Relaxed structures: ZnSe0.125Te0.875/Cd0.5625Mg0.4375S0.1875Se0.8125 on InP(001)

Each layer is strained to the substrate's lattice, and an alloy is one quasirandom cell.

Bulk ZnSe0.125Te0.875, strained in its (001) plane (ZnSe0.125Te0.875), relaxed in r2SCAN+rVV10:
{"group": "C2", "cell": {"a": 11.77, "b": 11.77, "c": 12.391, "beta": 90.0}, "sites": [["Se", "4c", 0.1227, 0.1258, 0.1226], ["Te", "4c", 0.123, 0.1242, 0.6271], ["Te", "4c", 0.124, 0.8771, 0.372], ["Te", "4c", 0.1245, 0.373, 0.8766], ["Te", "4c", 0.1258, 0.373, 0.3735], ["Te", "4c", 0.1258, 0.877, 0.8776], ["Te", "4c", 0.127, 0.6258, 0.6273], ["Te", "4c", 0.1271, 0.624, 0.1226], ["Zn", "2a", 0, 0.2399, 0], ["Zn", "2a", 0, 0.75, 0], ["Zn", "2b", 0, 0.2498, 0.5], ["Zn", "2b", 0, 0.752, 0.5], ["Zn", "4c", 0.0009, 0.4989, 0.249], ["Zn", "4c", 0.005, 0.0057, 0.2418], ["Zn", "4c", 0.2435, 0.2456, 0.2412], ["Zn", "4c", 0.2443, 0.0052, 0.008], ["Zn", "4c", 0.2488, 0.9991, 0.5006], ["Zn", "4c", 0.25, 0.7497, 0.25]]}

Bulk Cd0.5625Mg0.4375S0.1875Se0.8125, strained in its (001) plane (9 Cd, 7 Mg, 3 S and 13 Se atoms), relaxed in r2SCAN+rVV10:
32
Lattice="8.3226 0 0 0 8.3226 0 0 0 12.2443" pbc="T T T"
Cd 0.038 4.228 0.717
Mg 4.159 4.235 0.707
Cd 4.144 8.25 0.697
Cd 0.02 8.263 0.699
Se 6.208 4.196 2.229
Se 2.151 4.267 2.287
Se 2.077 8.247 2.339
Se 6.248 8.281 2.285
Cd 2.104 2.112 3.792
Cd 6.237 2.096 3.819
Mg 2.024 6.239 3.91
Cd 6.28 6.217 3.931
Se 0.018 2.127 5.407
S 0.063 6.17 5.373
Se 4.094 6.229 5.416
Se 4.159 2.084 5.452
Mg 0.042 4.227 6.876
Mg 4.124 4.167 6.932
Cd 0.029 8.244 6.87
Mg 4.112 8.305 6.899
Se 6.258 4.202 8.326
Se 6.189 8.278 8.38
Se 2.067 4.205 8.451
Se 2.121 8.291 8.494
Mg 2.083 2.098 9.898
Cd 6.224 2.097 9.904
Mg 2.083 6.24 10.033
Cd 6.221 6.22 10.03
Se 0.049 2.087 11.424
S 0.048 6.242 11.401
Se 4.1 2.133 11.477
S 4.099 6.175 11.456

A superlattice of the two layers (15 Cd, 9 Mg, 4 S, 24 Se, 20 Te and 24 Zn atoms), relaxed in r2SCAN:
96
Lattice="8.3226 0 0 0 8.3226 0 0 0 36.9575" pbc="T T T"
Zn 0.024 4.22 0.771
Zn 4.147 4.182 0.779
Zn 0.094 8.289 0.845
Zn 4.073 0.003 0.874
Se 2.087 0.017 2.337
Te 6.244 0.011 2.327
Te 6.242 4.148 2.317
Te 2.091 4.153 2.351
Zn 2.161 1.991 3.846
Zn 6.26 6.236 3.849
Zn 2.103 6.341 3.779
Zn 6.162 2.079 3.925
Te 0.019 2.065 5.378
Se 4.147 2.069 5.357
Te 0.034 6.248 5.381
Te 4.162 6.253 5.377
Zn 4.18 0.095 6.848
Zn 4.156 4.065 6.842
Zn 0.021 4.152 6.941
Zn 0.013 8.319 6.952
Te 2.12 0.008 8.465
Te 6.232 0.011 8.47
Te 2.113 4.144 8.476
Te 6.228 4.147 8.476
Zn 2.097 2.071 10.045
Zn 2.101 6.241 10.03
Zn 6.26 2.063 10.067
Zn 6.229 6.256 10.053
Te 0.028 2.054 11.621
Te 4.163 2.052 11.62
Te 0.017 6.262 11.625
Te 4.152 6.261 11.631
Zn 4.174 4.15 13.144
Zn 4.075 0.002 13.243
Zn 0.008 4.143 13.162
Zn 0.091 0.014 13.259
Se 2.1 0.023 14.723
Te 6.226 0.015 14.733
Te 2.101 4.138 14.714
Te 6.235 4.123 14.726
Zn 2.099 6.334 16.146
Zn 2.165 1.993 16.248
Zn 6.226 6.229 16.25
Zn 6.118 2.065 16.357
Te 0.027 6.262 17.734
Te 0.013 2.056 17.751
Se 4.114 2.093 17.78
Te 4.131 6.191 17.774
Cd 4.145 0.044 19.48
Mg 4.132 4.03 19.476
Cd 0.039 4.163 19.555
Cd 0.003 8.317 19.601
Se 6.171 4.154 21.025
Se 6.205 0.003 21.139
Se 2.167 4.216 21.1
Se 2.104 8.27 21.172
Cd 2.096 2.102 22.671
Cd 6.222 2.116 22.7
Mg 2.031 6.221 22.692
Cd 6.246 6.204 22.709
S 0.054 6.177 24.142
Se 4.078 6.235 24.224
Se 0.008 2.142 24.267
Se 4.148 2.089 24.326
Mg 0.032 4.269 25.684
Cd 0.04 8.23 25.685
Mg 4.127 8.29 25.733
Mg 4.12 4.198 25.753
Se 6.253 4.218 27.133
Se 6.2 8.278 27.201
Se 2.058 4.209 27.254
Se 2.129 8.28 27.318
Mg 2.092 2.105 28.701
Cd 6.219 2.109 28.712
Mg 2.091 6.22 28.845
Cd 6.219 6.221 28.851
Se 0.053 2.102 30.22
S 0.054 6.233 30.203
Se 4.096 2.158 30.293
S 4.095 6.172 30.271
Cd 0.021 8.268 31.722
Cd 4.128 8.26 31.739
Cd 0.014 4.229 31.778
Mg 4.151 4.252 31.783
Se 6.2 4.219 33.317
Se 2.13 4.278 33.35
Se 6.248 8.286 33.303
Se 2.062 8.23 33.377
Cd 2.083 2.1 34.815
Cd 6.245 2.078 34.863
Mg 1.996 6.243 34.971
Cd 6.312 6.267 35.001
Se 4.092 6.278 36.44
Se 0.024 2.074 36.461
Se 4.144 2.068 36.46
S 0.071 6.267 36.496
